Relaxed surfaces of GeAlCu2AgS5 (Cc)

Miller indices refer to the conventional cell with roughly a = 6.5 Å, b = 19.3 Å, c = 6.5 Å, beta = 109.0°. A slab's termination, or an adsorbate's site, needn't be the most stable one. Unless it was free, the lattice is the bulk crystal's, which may come from another functional.

A (010) slab (4 Ag, 4 Al, 8 Cu, 4 Ge and 20 S atoms), relaxed in r2SCAN:
40
Lattice="6.5641 0 0 2.2546 6.1617 0 0 0 33.5627" pbc="T T F"
S 4.814 5.762 7.007
Ag 2.583 5.859 7.68
Ge 3.186 0.081 8.998
S 3.236 2.387 9.179
S 7.515 5.465 9.314
Cu 1.27 3.302 9.698
S 4.319 5.452 10.924
Al 4.278 3.144 11.04
S 6.415 2.327 11.133
Cu 8.683 6.144 11.147
Cu 3.132 0.092 12.79
S 3.191 2.409 12.909
Al 7.593 3.097 12.925
S 7.551 5.399 13.019
S 4.307 5.46 14.62
S 6.456 2.277 14.706
Cu 4.346 3.194 14.824
Ge 8.784 6.139 14.849
Ag 3.115 0.045 16.734
S 7.837 5.622 16.746
S 3.428 2.541 16.817
Ag 7.524 3.126 16.829
Cu 6.501 0.113 18.739
Ge 4.374 3.058 18.714
S 6.461 2.379 18.942
S 4.301 5.358 18.857
S 3.141 2.319 20.543
Al 3.184 0.016 20.638
S 7.6 5.489 20.653
Cu 7.541 3.173 20.773
Cu 4.274 3.063 22.416
S 4.26 5.408 22.43
Al 6.433 0.063 22.523
S 6.474 2.371 22.638
Cu 3.425 0.221 23.865
S 3.106 2.384 24.248
S 7.646 5.468 24.384
Ge 7.595 3.162 24.565
Ag 4.738 2.778 25.882
S 6.969 2.681 26.556

A (010) slab (4 Ag, 4 Al, 8 Cu, 4 Ge and 20 S atoms), relaxed in r2SCAN with the first 18 atoms held:
40
Lattice="6.5641 0 0 2.2546 6.1617 0 0 0 31.9172" pbc="T T F"
Ag 6.412 0.075 13.01
S 6.735 2.564 12.961
Ag 4.257 3.156 13.004
S 4.58 5.645 13.054
Cu 7.672 3.192 14.948
Ge 5.543 6.145 14.947
S 3.217 2.283 15.129
S 7.632 5.458 15.133
S 4.326 5.405 16.784
S 6.521 2.384 16.853
Al 4.368 3.102 16.909
Cu 6.46 0.064 16.968
Cu 3.178 0.064 18.631
S 3.239 2.384 18.746
Al 7.65 3.102 18.69
S 7.608 5.405 18.815
S 6.499 2.283 20.469
S 4.35 5.458 20.466
S 3.161 2.347 6.922
S 7.615 5.511 7.321
Cu 1.349 3.282 7.796
Al 3.493 0.451 7.904
Cu 4.17 2.933 8.876
Al 6.541 0.007 9.104
S 4.342 5.359 9.134
S 6.442 2.315 9.225
S 3.205 2.372 10.882
S 7.636 5.368 10.911
Cu 3.252 0.092 11.011
Ge 7.672 3.068 11.06
Cu 4.364 3.179 20.616
Ge 2.256 6.142 20.62
S 7.811 5.618 22.477
S 3.424 2.488 22.577
Ag 7.499 3.104 22.821
Ag 5.269 6.112 22.785
Cu 0.349 0.326 24.05
Ge 4.712 3.39 24.08
S 6.405 2.317 24.932
S 4.283 5.335 24.962

A (110) slab (4 Ag, 4 Al, 8 Cu, 4 Ge and 20 S atoms), relaxed in r2SCAN with the first 16 atoms held:
40
Lattice="6.5641 0 0 1.1273 10.0672 0 0 0 25.7363" pbc="T T F"
Al 4.368 0.102 10.801
S 4.344 8.224 11.036
Al 1.086 1.797 11.346
S 7.648 9.896 11.468
Cu 4.39 3.692 11.86
S 3.239 1.63 12.047
Ag 0.975 5.531 12.49
S 6.499 3.241 12.67
S 3.453 5.391 13.066
Ge 4.416 7.346 13.169
Cu 7.587 9.295 13.711
S 6.505 7.313 13.88
Cu 3.178 0.812 14.22
S 3.199 8.869 14.436
Ge 6.571 2.711 14.915
S 5.353 0.735 15.058
S 5.2 7.577 6.811
S 2.128 8.887 7.765
Ge 6.515 8.867 7.806
Cu 1.982 0.631 8.515
S 4.275 0.704 8.607
Ge 2.258 4.775 8.665
Cu 5.398 2.622 9.069
Ag 5.576 6.609 9.091
S 1.072 2.561 9.228
S 4.322 4.434 9.68
Cu 2.218 8.34 10.021
S 1.256 6.245 10.142
S 2.127 2.384 15.483
Ag 3.273 4.655 15.477
S 5.777 4.46 15.99
Cu 6.732 6.67 16.05
Al 3.206 8.183 16.69
S 2.153 6.271 16.938
S 5.39 8 17.291
Al 6.483 9.977 17.298
Cu 2.475 1.338 17.415
Ag 4.684 3.134 17.623
S 2.101 9.761 17.876
S 4.217 1.143 18.775

A (130) slab (6 Ag, 6 Al, 12 Cu, 6 Ge and 30 S atoms), relaxed in r2SCAN with the first 22 atoms held:
60
Lattice="6.5641 0 0 -3.1822 13.3147 0 0 0 27.2989" pbc="T T F"
Cu 3.178 0.643 11.228
S 4.344 8.7 11.635
Ag 0.975 5.642 11.754
S 5.353 0.206 11.946
S 3.453 5.263 12.21
Al -1.069 10.55 12.281
Ge 0.007 2.042 12.689
S 1.084 10.011 12.759
S 2.095 1.431 13.054
Ge 4.416 6.973 13.163
Al 2.213 11.832 13.517
S -0.059 6.63 13.788
Ag 3.13 3.499 13.967
S -2.198 11.373 14.073
S 5.608 3.057 14.363
Cu 1.023 8.483 14.509
Cu -1.047 13.306 14.814
S 3.199 7.782 14.972
Cu -0.019 4.923 15.29
S 1.062 12.544 15.342
Cu -2.259 9.681 15.664
S 2.09 4.423 16.071
S 0.089 13.004 7.247
S -0.688 9.528 7.468
S 1.105 4.481 7.674
Ag 3.642 10.032 8.003
S 0.019 0.995 8.218
S 4.473 5.749 8.395
Al 4.416 0.948 8.627
Ge 0.014 11.259 8.597
Ge 2.381 5.825 8.834
Al 1.049 2.775 9.114
Ag -1.257 7.908 9.392
S 2.044 10.923 9.465
S 3.225 2.423 9.774
S 1.284 7.373 9.858
Cu 3.207 12.824 9.966
Cu 4.341 4.465 10.274
S -1.149 12.041 10.5
S -0.111 3.512 10.918
Cu 2.225 9.136 10.898
Ag 5.185 1.42 16.328
S -0.047 9.241 16.331
S 1.136 1.022 16.627
Al 3.198 6.284 16.741
S -1.189 5.847 17.099
Ge 1.19 10.995 17.132
S 3.309 10.482 17.523
Ge 2.028 2.758 17.681
Al -0.18 7.704 18.106
Ag -1.744 12.394 18.068
S 4.134 2.485 18.371
Cu -0.872 4.099 18.399
S 2.06 7.179 18.479
Cu 3.992 0.393 18.711
Cu 3.703 8.767 18.849
S 0.394 11.666 19.076
Cu 1.439 5.29 19.287
S 0.852 3.253 19.509
S -1.064 8.275 19.953

A (111) slab (6 Ag, 6 Al, 12 Cu, 6 Ge and 30 S atoms), relaxed in r2SCAN with the first 22 atoms held:
60
Lattice="10.1301 0 0 -2.8553 10.3722 0 0 0 25.4294" pbc="T T F"
S 0.596 1.643 10.889
S -0.875 6.748 10.851
Cu 1.302 5.888 11.214
Ge 2.695 0.746 11.332
S 4.226 2.283 11.557
S 2.887 7.494 11.575
Cu 6.401 1.712 11.961
Ge 4.937 6.942 12.078
S 7.83 3.565 12.331
S 6.315 8.796 12.343
Al -0.218 2.751 12.741
Cu -1.695 7.952 12.66
S -0.313 9.708 13.022
S 1.088 4.576 13.096
Ag 3.48 3.832 13.387
Ag 2.047 9.016 13.386
S 5.137 5.629 13.841
S 6.531 0.495 13.913
Cu 7.226 4.829 14.185
Al 5.737 9.97 14.243
S -0.144 1.368 14.54
S -1.529 6.635 14.579
S 0.047 7.182 7.277
S 5.399 2.507 7.402
S 3.717 7.655 7.464
Ge 1.959 6.601 8.13
Ge 7.403 1.904 8.24
Cu 4.322 0.921 8.32
S 7.124 9.002 8.522
S 8.5 3.933 8.658
Cu 5.545 7.459 8.706
Al -1.069 8.117 9.014
S 2.107 4.763 9.324
Ag 4.398 3.633 9.388
Ag 2.984 9.033 9.486
S 0.414 9.87 9.524
Cu 0.347 3.446 9.551
S 7.241 0.664 10.129
S 5.736 5.791 10.252
Cu 6.438 10.101 10.409
Al 7.857 4.987 10.547
Cu 1.998 0.295 15.006
Ge 0.54 5.741 15.056
S 3.533 2.03 15.225
S 2.122 7.259 15.29
Ge 5.597 1.562 15.786
Cu 9.112 2.975 15.849
Cu 4.267 6.455 15.803
S 5.771 8.423 15.879
S 6.961 3.417 16.028
Al 7.955 7.824 16.534
Ag 2.879 3.861 16.669
S 0.429 4.379 16.74
Ag 1.272 9.041 16.755
S -1.098 9.66 16.985
Cu 4.399 9.542 17.056
Al 6.219 5.157 17.342
S 5.697 0.452 17.688
S 4.182 5.527 17.871
S 7.829 6.335 18.153
